Relaxed structures from a DFT study of an O vacancy near the interface of amorphous HfO2 on amorphous In3GaZn2O8

They can include metastable forms and reference structures, such as a clean host or a free molecule. Learned potentials proposed many of the starting structures, and made any amorphous part.

A reaction's end (Ga10HHf40In30O159Zn20, charge +1), relaxed in r2SCAN:
260
Lattice="11 0 0 0 11 0 0 0 26.6804" pbc="T T T"
O 4.356 5.697 0.334
In 1.754 9.255 0.282
O 5.075 10.908 0.485
Ga 0.808 4.083 0.734
O 3.487 8.216 0.713
O 10.497 5.392 0.903
In 9.592 1.848 0.97
O 0.442 7.748 1.117
O 7.078 5.212 1.244
Zn 4.945 1.661 1.282
Zn 6.893 7.246 1.337
O 7.41 9.705 1.474
O 8.844 7.34 1.554
In 9.575 9.387 1.807
O 0.53 2.602 1.86
O 0.668 10.172 1.898
O 1.929 5.007 1.985
In 4.893 9.436 1.962
In 1.784 0.929 2.071
In 3.642 6.468 2.106
Zn 5.92 4.127 2.274
In 8.871 5.252 2.337
Zn 7.221 0.405 2.384
Ga 0.73 6.42 2.409
O 9.232 0.408 2.485
O 3.485 2.088 2.508
O 6.412 2.267 2.466
O 5.417 7.531 2.715
O 9.121 3.191 2.781
O 3.103 10.332 2.907
Zn 3.048 3.776 3.345
O 2.111 7.293 3.304
O 4.63 4.968 3.4
O 5.745 10.669 3.554
O 10.49 5.905 3.662
In 1.505 9.193 3.712
Zn 4.153 0.723 3.906
O 10.236 9.078 3.89
Zn 7.691 2.467 3.972
In 10.974 3.402 3.993
O 0.683 1.272 4.229
O 7.869 5.609 4.222
In 9.922 0.127 4.525
In 5.765 6.547 4.647
In 9.217 7.364 4.686
O 1.84 3.941 4.803
O 7.968 0.687 4.923
O 7.26 8.087 4.863
In 6.622 9.927 5.352
O 3.468 1.342 5.522
O 9.771 3.653 5.646
O 7.029 3.097 5.69
O 3.832 6.906 5.655
O 1.833 9.28 5.756
Ga 8.068 4.651 5.864
In 1.514 1.176 6.239
In 2.591 5.272 6.234
O 4.72 9.719 6.336
O 6.306 5.512 6.366
O 10.651 0.053 6.509
Ga 3.346 8.458 6.525
O 9.882 7.948 6.555
Ga 4.233 0.412 6.946
Zn 5.479 3.591 6.89
In 7.609 1.432 6.965
Zn 0.31 9.174 6.984
O 7.462 10.358 7.213
O 5.549 1.573 7.425
O 8.81 5.327 7.443
O 3.807 4.245 7.512
O 0.989 5.547 7.468
In 10.561 3.987 7.675
O 2.695 0.299 7.913
O 0.837 2.269 7.926
Ga 9.134 7.064 7.948
O 9.064 2.33 8.083
Zn 6.35 6.07 8.178
O 2.83 8.094 8.261
In 10.297 0.585 8.569
O 6.322 4.088 8.804
O 7.524 7.565 8.751
O 0.476 9.768 8.856
Zn 1.457 6.73 8.975
In 7.015 9.685 9.107
O 10.407 7.03 9.289
Zn 5.409 1.321 9.445
Zn 2.116 1.941 9.364
In 2.613 9.796 9.53
In 4.3 4.469 9.571
O 4.959 10.384 9.591
O 7.278 1.205 9.706
O 9.042 10.038 9.739
In 8.005 3.364 9.76
O 10.034 4.249 9.8
O 5.264 6.436 9.827
O 3.972 2.449 9.888
O 2.635 5.661 10.24
Ga 10.499 8.806 10.262
O 10.427 1.211 10.523
O 2.305 0.458 10.749
O 1.336 8.041 10.705
Ga 9.795 5.916 10.784
In 7.003 7.071 11.008
In 3.754 7.208 11.104
O 1.647 2.972 11.196
O 7.999 5.267 11.168
O 6.635 9.101 11.177
In 8.523 0.574 11.257
O 9.162 7.671 11.337
In 10.599 3.044 11.592
O 3.537 9.164 11.615
Ga 5.14 10.139 11.569
O 8.489 2.701 11.774
Zn 0.756 0.398 11.858
In 3.553 1.93 11.937
O 4.054 4.089 12.086
In 2.026 4.803 12.115
O 10.802 9.704 12.082
O 5.429 0.9 12.229
O 10.865 5.252 12.184
O 5.386 6.777 12.543
In 1.351 8.369 12.792
Zn 8.06 4.229 12.906
O 8.067 10.71 13.05
In 9.13 8.808 13.107
O 10.816 1.528 13.164
O 2.577 6.606 13.206
Ga 4.988 5.112 13.259
O 2.609 1.014 13.584
O 5.209 9.87 13.688
O 6.404 4.109 13.794
O 10.716 7.525 13.884
O 1.23 3.949 13.97
Zn 5.869 8.06 13.985
O 7.72 7.706 14.066
Hf 6.366 0.434 14.218
Zn 3.384 10.386 14.344
O 9.2 4.622 14.42
Hf 10.981 5.612 14.385
Zn 9.775 0.742 14.679
Hf 1.183 2.052 14.699
O 2.241 8.788 14.695
O 4.324 5.308 15.001
O 5.206 1.947 15.092
Hf 3.147 6.997 15.346
O 8.083 0.445 15.406
O 0.482 10.968 15.387
Zn 8.292 6.725 15.562
O 10.428 2.446 15.683
O 4.902 7.992 15.678
Hf 5.828 3.909 15.765
O 1.494 5.935 15.85
O 2.463 2.406 16.24
O 5.861 10.786 16.192
O 10.005 5.973 16.273
O 3.119 10.746 16.3
O 7.494 2.816 16.386
Hf 9.254 3.89 16.435
O 6.965 5.46 16.385
Hf 1.366 9.758 16.655
Hf 4.353 1.23 16.848
O 7.65 7.963 17.044
Hf 5.824 8.956 17.201
Hf 7.799 0.932 17.327
O 2.531 7.842 17.313
O 4.684 3.422 17.353
O 10.816 8.309 17.372
O 0.134 4.125 17.614
Hf 0.649 6.437 17.664
O 9.501 10.7 17.667
Hf 2.014 3.328 17.927
O 8.622 4.654 18.237
O 5.96 1.293 18.33
O 9.236 2.079 18.298
Hf 7.074 6.037 18.349
Hf 9.053 8.822 18.325
O 5.313 7.403 18.425
O 4.498 9.917 18.542
O 7.242 10.041 18.525
O 1.3 10.676 18.478
O 3.371 1.9 18.679
O 2.194 5.201 18.725
O 0.89 2.138 19.138
Hf 10.489 0.57 19.246
Hf 3.584 8.153 19.313
Hf 5.252 3.015 19.44
Hf 10.045 3.686 19.445
O 5.979 4.843 19.369
O 10.679 5.887 19.518
O 8.351 7.204 19.483
O 1.469 7.727 19.734
O 10.017 9.49 20.008
Hf 5.937 10.717 20.048
Hf 2.532 0.645 20.055
O 6.832 2.477 20.535
Hf 1.532 5.793 20.635
O 4.542 1.047 20.726
O 3.624 6.618 20.657
O 2.752 9.685 20.72
O 9.839 1.952 20.764
O 8.736 4.514 20.768
O 5.152 9.069 20.943
O 0.672 0.18 21.006
O 0.519 4.005 21.029
O 4.276 3.702 21.135
Hf 9.302 6.375 21.129
Hf 0.716 9.082 21.185
O 7.384 10.712 21.39
O 2.335 1.918 21.673
O 0.114 6.995 21.904
Hf 0.386 2.152 22.047
Hf 7.481 3.521 22.02
O 8.017 7.632 22.078
Hf 4.398 5.497 22.179
O 6.411 5.227 22.37
O 2.277 5.654 22.538
Hf 4.152 2.146 22.637
Hf 3.949 9.135 22.57
Hf 8.217 9.536 22.657
O 1.985 8.598 22.825
O 10.231 9.409 22.81
O 4.21 0.031 23.111
O 8.866 5.41 23.086
O 6.175 2.365 23.271
O 4.837 7.359 23.288
O 8.818 2.711 23.443
O 4.054 4.064 23.627
O 0.564 0.709 23.722
O 0.449 3.289 23.778
Hf 7.236 6.605 23.787
Hf 1.382 6.912 23.801
O 7.281 8.653 24.274
O 8.607 10.927 24.257
O 3.144 1.811 24.501
Hf 9.828 4.282 24.495
Hf 7.507 1.681 24.67
Hf 10.501 10.258 24.702
O 6.127 0.195 24.91
O 10.982 5.954 24.901
O 3.776 9.194 24.865
O 5.803 5.77 25.033
O 2.832 6.288 25.046
Hf 4.107 0.127 25.248
Hf 1.158 1.884 25.271
O 0.6 8.531 25.256
O 8.449 6.232 25.49
Hf 3.793 4.399 25.564
Hf 4.53 7.376 25.591
Zn 7.317 4.589 26.036
Hf 7.261 9.903 26.092
O 10.831 0.582 26.212
O 10.479 3.151 26.15
O 2.105 3.563 26.213
O 9.281 9.158 26.221
H 5.98 3.071 26.286
O 5.011 2.874 26.406
Hf 10.066 7.148 26.367
O 2.381 0.329 26.513
O 7.913 1.048 26.607
O 6.074 8.269 26.564

A reaction's end (Ga10HHf40In30O159Zn20, charge +1), relaxed in r2SCAN:
260
Lattice="11 0 0 0 11 0 0 0 26.6804" pbc="T T T"
O 7.939 1.276 0.034
O 4.371 5.638 0.343
In 1.753 9.241 0.285
O 5.087 10.904 0.484
H 7.325 1.723 0.657
Ga 0.91 4.122 0.712
O 3.486 8.197 0.71
O 10.575 5.428 0.913
Zn 5.005 1.749 1.113
In 9.793 1.861 1.058
O 7.125 5.115 1.207
O 0.375 7.825 1.165
Zn 6.875 7.127 1.283
O 8.812 7.316 1.547
O 7.423 9.751 1.46
In 9.6 9.366 1.796
O 0.673 2.633 1.885
In 4.932 9.418 1.945
O 0.709 10.229 1.905
In 1.917 0.934 1.984
O 1.969 5.039 2.005
In 3.663 6.457 2.1
O 6.561 2.211 2.322
Zn 5.94 4.074 2.256
In 8.913 5.249 2.315
Ga 0.742 6.448 2.403
O 9.279 0.396 2.482
O 3.616 2.105 2.464
Zn 7.279 0.297 2.617
O 5.447 7.504 2.697
O 9.217 3.196 2.781
O 3.152 10.342 2.886
Zn 3.088 3.764 3.331
O 2.131 7.327 3.281
O 4.683 4.939 3.39
O 5.743 10.603 3.618
O 10.517 5.908 3.666
In 1.533 9.228 3.694
Zn 4.189 0.728 3.889
Zn 7.758 2.496 3.927
O 10.252 9.074 3.879
In 0.037 3.421 4.019
O 7.89 5.587 4.197
O 0.701 1.299 4.261
In 9.968 0.124 4.524
In 5.788 6.517 4.628
In 9.244 7.355 4.679
O 1.902 3.953 4.8
O 7.983 0.661 4.865
O 7.28 8.051 4.886
In 6.63 9.873 5.407
O 3.491 1.327 5.511
O 7.048 3.086 5.633
O 9.79 3.651 5.646
O 3.855 6.906 5.649
O 1.853 9.293 5.745
Ga 8.086 4.646 5.849
In 1.531 1.171 6.248
In 2.616 5.279 6.245
O 6.319 5.484 6.356
O 4.74 9.705 6.388
O 10.659 0.044 6.516
O 9.9 7.949 6.549
Ga 3.355 8.454 6.522
Ga 4.251 0.415 6.946
In 7.631 1.437 6.912
Zn 5.498 3.586 6.884
Zn 0.332 9.171 6.982
O 7.508 10.371 7.218
O 5.578 1.575 7.412
O 8.818 5.333 7.429
O 3.825 4.238 7.514
O 1 5.542 7.465
In 10.567 3.987 7.678
O 2.712 0.308 7.913
O 0.841 2.268 7.928
Ga 9.139 7.07 7.938
O 9.06 2.324 8.07
Zn 6.367 6.062 8.17
O 2.821 8.092 8.252
In 10.293 0.579 8.569
O 7.525 7.575 8.734
O 6.333 4.082 8.798
O 0.485 9.768 8.855
Zn 1.456 6.727 8.976
In 7.027 9.701 9.114
O 10.406 7.027 9.284
Zn 5.423 1.329 9.44
Zn 2.118 1.946 9.367
In 2.621 9.797 9.525
In 4.309 4.467 9.572
O 4.971 10.392 9.586
O 7.287 1.192 9.722
O 9.052 10.036 9.744
In 8.008 3.349 9.757
O 10.032 4.245 9.794
O 5.269 6.434 9.818
O 3.98 2.447 9.887
O 2.639 5.659 10.235
Ga 10.505 8.803 10.26
O 10.43 1.216 10.519
O 2.307 0.459 10.747
O 1.333 8.035 10.704
Ga 9.79 5.913 10.778
In 7.002 7.073 11.001
In 3.756 7.206 11.099
O 1.649 2.973 11.194
O 7.995 5.266 11.162
O 6.641 9.103 11.179
In 8.537 0.572 11.272
O 9.159 7.668 11.332
In 10.601 3.046 11.595
O 3.542 9.165 11.593
Ga 5.143 10.141 11.566
O 8.491 2.702 11.775
Zn 0.759 0.397 11.856
In 3.552 1.93 11.937
O 4.054 4.091 12.084
In 2.025 4.804 12.113
O 10.799 9.704 12.079
O 5.427 0.902 12.232
O 10.862 5.251 12.177
O 5.385 6.779 12.538
In 1.343 8.364 12.789
Zn 8.049 4.229 12.902
In 9.125 8.803 13.104
O 8.07 10.71 13.063
O 10.806 1.522 13.16
O 2.576 6.608 13.2
Ga 4.983 5.117 13.259
O 2.6 1.013 13.581
O 5.199 9.87 13.683
O 6.397 4.113 13.799
O 10.709 7.522 13.877
O 1.219 3.945 13.963
Zn 5.861 8.061 13.987
O 7.713 7.709 14.069
Hf 6.353 0.437 14.222
Zn 3.375 10.385 14.343
O 9.194 4.617 14.415
Hf 10.972 5.609 14.381
Zn 9.76 0.738 14.678
Hf 1.169 2.049 14.697
O 2.231 8.789 14.688
O 4.311 5.313 14.997
O 5.195 1.952 15.093
Hf 3.135 7.003 15.347
O 8.064 0.465 15.412
O 0.465 10.964 15.385
Zn 8.281 6.736 15.571
O 10.416 2.446 15.68
O 4.89 7.995 15.68
Hf 5.812 3.919 15.768
O 1.483 5.934 15.845
O 2.446 2.409 16.238
O 5.841 10.784 16.188
O 9.994 5.98 16.263
O 3.102 10.747 16.298
O 7.476 2.832 16.394
Hf 9.244 3.894 16.429
O 6.94 5.476 16.385
Hf 1.351 9.759 16.66
Hf 4.332 1.234 16.845
O 7.635 7.972 17.051
Hf 5.805 8.96 17.206
Hf 7.779 0.947 17.333
O 4.655 3.43 17.349
O 2.505 7.848 17.306
O 10.795 8.317 17.374
O 0.123 4.136 17.607
Hf 0.636 6.446 17.659
O 9.476 10.711 17.674
Hf 2.003 3.339 17.924
O 8.615 4.675 18.224
O 5.934 1.296 18.323
O 9.22 2.096 18.294
Hf 9.037 8.834 18.336
Hf 7.06 6.046 18.35
O 5.294 7.409 18.429
O 4.478 9.924 18.545
O 7.221 10.051 18.537
O 1.278 10.69 18.476
O 3.349 1.902 18.675
O 2.175 5.211 18.728
O 0.869 2.153 19.138
Hf 10.467 0.585 19.248
Hf 3.574 8.163 19.336
Hf 5.23 3.02 19.431
Hf 10.037 3.708 19.437
O 5.966 4.843 19.359
O 10.664 5.907 19.513
O 8.321 7.223 19.5
O 1.462 7.748 19.744
O 10.008 9.499 20.009
Hf 2.501 0.653 20.053
Hf 5.911 10.716 20.053
O 6.82 2.474 20.511
Hf 1.511 5.812 20.64
O 4.515 1.05 20.722
O 8.717 4.545 20.743
O 3.606 6.621 20.666
O 2.724 9.704 20.736
O 9.805 1.976 20.764
O 5.114 9.06 20.935
O 0.639 0.197 21.009
O 0.494 4.02 21.032
O 4.248 3.705 21.117
Hf 9.281 6.405 21.136
Hf 0.696 9.094 21.204
O 7.337 10.704 21.424
O 2.3 1.927 21.673
O 0.087 7.028 21.895
Hf 7.49 3.528 21.981
Hf 0.348 2.167 22.053
O 8.019 7.659 22.123
Hf 4.377 5.489 22.187
O 6.398 5.219 22.355
O 2.251 5.659 22.541
Hf 4.112 2.147 22.614
Hf 3.93 9.124 22.587
Hf 8.174 9.569 22.721
O 1.968 8.599 22.841
O 10.184 9.461 22.84
O 4.214 0.025 23.111
O 8.847 5.395 23.078
O 6.142 2.377 23.213
O 4.832 7.339 23.294
O 8.775 2.694 23.439
O 4.03 4.051 23.611
O 0.56 0.717 23.734
O 0.393 3.286 23.789
Hf 7.22 6.584 23.796
Hf 1.374 6.901 23.83
O 7.22 8.648 24.3
O 8.553 10.973 24.369
O 3.15 1.813 24.496
Hf 9.748 4.29 24.536
Hf 7.374 1.805 24.662
Hf 10.472 10.297 24.726
O 10.95 5.948 24.904
O 3.8 9.185 24.865
O 6.13 0.209 24.956
O 5.784 5.708 25.027
O 2.8 6.334 25.069
Hf 4.106 0.122 25.243
Hf 1.161 1.943 25.25
O 0.569 8.547 25.273
O 8.436 6.292 25.473
Hf 4.024 4.221 25.597
Hf 4.486 7.32 25.578
Zn 7.234 4.421 26.014
Hf 7.208 9.839 26.085
O 10.833 0.631 26.23
O 5.338 2.838 26.209
O 10.555 3.198 26.193
O 2.216 3.536 26.233
O 9.257 9.174 26.235
Hf 10.049 7.15 26.356
O 2.394 0.318 26.51
O 6.054 8.232 26.587

A reaction's end (Ga10HHf40In30O159Zn20, charge +1), relaxed in r2SCAN:
260
Lattice="11 0 0 0 11 0 0 0 26.6804" pbc="T T T"
O 4.302 5.775 0.346
In 1.769 9.302 0.304
O 5.046 10.949 0.477
Ga 0.825 4.11 0.738
O 3.508 8.28 0.737
O 10.513 5.427 0.9
In 9.584 1.874 0.969
O 7.136 5.304 1.084
O 0.502 7.765 1.143
Zn 4.964 1.748 1.152
Zn 6.918 7.421 1.462
O 7.388 9.696 1.469
O 8.883 7.384 1.574
In 9.572 9.436 1.821
O 0.526 2.637 1.873
Zn 5.797 4.171 1.891
O 0.662 10.208 1.904
O 1.938 5.037 1.99
In 4.848 9.513 1.995
In 3.633 6.525 2.134
In 1.766 0.972 2.151
Zn 7.192 0.455 2.307
In 8.839 5.257 2.304
O 6.414 2.309 2.411
Ga 0.735 6.424 2.44
O 9.21 0.434 2.478
O 3.501 2.117 2.462
O 5.401 7.602 2.739
O 9.111 3.213 2.773
O 3.082 10.38 2.948
Zn 3.096 3.811 3.322
O 4.688 4.984 3.291
O 2.101 7.318 3.341
O 5.75 10.719 3.545
O 10.477 5.896 3.658
In 1.49 9.221 3.732
Zn 4.194 0.823 3.873
Zn 7.608 2.511 3.931
O 10.233 9.109 3.9
In 10.971 3.45 3.985
O 0.676 1.292 4.228
O 7.879 5.624 4.211
In 9.9 0.168 4.526
In 5.781 6.522 4.619
In 9.218 7.377 4.674
O 1.864 3.964 4.769
O 7.262 8.1 4.825
O 7.95 0.714 4.914
In 6.625 9.938 5.331
O 3.466 1.354 5.509
O 3.842 6.896 5.642
O 7.032 3.112 5.688
O 9.785 3.666 5.651
O 1.837 9.282 5.771
Ga 8.08 4.658 5.855
In 1.516 1.176 6.239
In 2.594 5.272 6.231
O 4.725 9.717 6.322
O 6.317 5.523 6.358
O 10.651 0.059 6.504
Ga 3.357 8.449 6.516
O 9.882 7.944 6.55
Ga 4.236 0.413 6.921
In 7.612 1.438 6.949
Zn 5.487 3.598 6.886
Zn 0.305 9.176 6.981
O 7.464 10.36 7.201
O 5.551 1.573 7.413
O 8.809 5.325 7.447
O 3.814 4.247 7.509
O 0.995 5.545 7.47
In 10.562 3.988 7.68
O 2.705 0.304 7.905
O 0.839 2.269 7.926
Ga 9.136 7.062 7.945
O 9.063 2.328 8.082
Zn 6.351 6.073 8.172
O 2.842 8.088 8.257
In 10.295 0.584 8.567
O 7.526 7.567 8.748
O 6.324 4.088 8.801
O 0.48 9.767 8.853
Zn 1.462 6.73 8.974
In 7.018 9.687 9.097
O 10.408 7.028 9.288
Zn 5.405 1.317 9.428
Zn 2.12 1.939 9.361
In 2.621 9.796 9.518
In 4.302 4.467 9.568
O 4.959 10.381 9.588
O 7.274 1.202 9.708
O 9.044 10.035 9.735
In 8.003 3.36 9.758
O 10.035 4.246 9.802
O 5.266 6.434 9.824
O 3.975 2.447 9.889
O 2.637 5.657 10.242
Ga 10.502 8.804 10.259
O 10.425 1.205 10.523
O 2.306 0.454 10.744
O 1.337 8.036 10.704
Ga 9.796 5.913 10.785
In 7.004 7.071 11.002
In 3.756 7.207 11.1
O 1.647 2.967 11.198
O 7.999 5.265 11.17
O 6.639 9.101 11.173
In 8.52 0.569 11.256
O 9.163 7.668 11.337
In 10.599 3.038 11.591
O 3.539 9.161 11.613
Ga 5.141 10.135 11.564
O 8.488 2.697 11.773
Zn 0.757 0.392 11.854
In 3.554 1.924 11.937
O 4.052 4.083 12.092
In 2.025 4.798 12.117
O 10.804 9.698 12.084
O 5.428 0.893 12.235
O 10.863 5.247 12.188
O 5.387 6.771 12.542
In 1.348 8.358 12.792
Zn 8.058 4.225 12.906
In 9.13 8.802 13.108
O 8.069 10.708 13.052
O 10.815 1.52 13.163
O 2.577 6.6 13.211
Ga 4.988 5.107 13.26
O 2.606 1.008 13.585
O 5.206 9.861 13.692
O 6.402 4.1 13.797
O 10.712 7.515 13.889
O 1.227 3.943 13.974
Zn 5.865 8.052 13.987
O 7.719 7.708 14.075
Hf 6.364 0.422 14.22
Zn 3.379 10.378 14.342
O 9.191 4.621 14.428
Hf 10.975 5.601 14.391
Zn 9.768 0.739 14.676
Hf 1.178 2.046 14.699
O 2.235 8.78 14.699
O 4.324 5.3 15.005
O 5.203 1.936 15.095
Hf 3.143 6.987 15.347
O 8.081 0.43 15.412
O 0.476 10.966 15.394
Zn 8.291 6.717 15.562
O 10.419 2.447 15.678
O 4.898 7.981 15.682
Hf 5.825 3.895 15.765
O 1.488 5.928 15.856
O 2.456 2.394 16.244
O 5.857 10.774 16.196
O 9.998 5.962 16.286
O 3.115 10.734 16.303
O 7.488 2.802 16.392
Hf 9.245 3.883 16.448
O 6.974 5.439 16.389
Hf 1.361 9.75 16.656
Hf 4.348 1.217 16.85
O 7.642 7.948 17.052
Hf 5.818 8.945 17.206
Hf 7.797 0.918 17.332
O 2.529 7.834 17.318
O 4.677 3.408 17.353
O 10.811 8.299 17.376
O 0.128 4.111 17.623
Hf 0.642 6.426 17.671
O 9.499 10.684 17.675
Hf 2.009 3.315 17.931
O 5.955 1.28 18.332
O 9.237 2.064 18.298
O 8.61 4.63 18.264
Hf 7.066 6.025 18.349
Hf 9.048 8.808 18.331
O 5.304 7.39 18.429
O 4.493 9.903 18.549
O 7.238 10.028 18.531
O 1.301 10.658 18.487
O 3.367 1.886 18.685
O 2.189 5.19 18.729
O 0.89 2.121 19.14
Hf 10.49 0.554 19.251
Hf 3.57 8.141 19.306
Hf 5.244 3.001 19.435
O 5.966 4.831 19.364
Hf 10.042 3.668 19.455
O 10.669 5.868 19.524
O 8.353 7.181 19.481
O 1.454 7.714 19.729
O 10.003 9.472 20.026
Hf 2.533 0.633 20.069
Hf 5.938 10.706 20.056
O 6.836 2.472 20.521
Hf 1.516 5.78 20.636
O 4.544 1.038 20.733
O 3.603 6.622 20.673
O 2.752 9.667 20.725
O 9.842 1.929 20.764
O 8.768 4.495 20.826
O 0.673 0.164 21.013
O 0.526 3.98 21.03
O 5.161 9.065 20.954
O 4.266 3.685 21.134
Hf 9.288 6.37 21.139
Hf 0.72 9.065 21.189
O 7.39 10.719 21.395
O 2.332 1.904 21.694
O 0.097 6.975 21.901
Hf 7.461 3.504 22.018
O 7.988 7.631 22.046
Hf 0.379 2.143 22.059
Hf 4.369 5.468 22.176
O 6.384 5.213 22.328
O 2.253 5.618 22.539
Hf 4.149 2.137 22.65
Hf 3.954 9.104 22.574
Hf 8.248 9.526 22.631
O 1.994 8.543 22.818
O 10.262 9.393 22.821
O 4.164 0.012 23.109
O 8.79 5.438 23.176
O 6.174 2.335 23.259
O 4.913 7.332 23.278
O 8.828 2.683 23.407
O 4.063 4.05 23.634
O 0.621 0.702 23.738
Hf 7.127 6.62 23.736
O 0.422 3.278 23.793
Hf 1.371 6.877 23.81
O 7.302 8.665 24.24
O 8.637 10.913 24.24
Hf 9.775 4.23 24.514
Hf 7.511 1.64 24.648
O 3.231 1.845 24.573
Hf 10.529 10.268 24.703
O 3.779 9.152 24.845
O 6.127 0.163 24.9
O 10.891 5.977 24.889
O 5.802 5.726 25.047
O 2.832 6.293 25.025
Hf 4.101 0.083 25.24
Hf 1.181 1.896 25.295
O 0.621 8.529 25.282
Hf 3.868 4.35 25.601
O 8.381 6.377 25.575
Hf 4.521 7.355 25.63
Zn 7.033 4.122 25.994
Hf 7.285 9.88 26.064
O 10.827 0.612 26.208
O 10.493 3.172 26.171
O 2.119 3.572 26.225
O 9.314 9.182 26.233
H 7.765 6.203 26.317
Hf 10.169 7.203 26.401
O 2.369 0.316 26.469
O 6.114 8.247 26.522
O 7.925 1.011 26.593
O 5.217 3.238 26.618
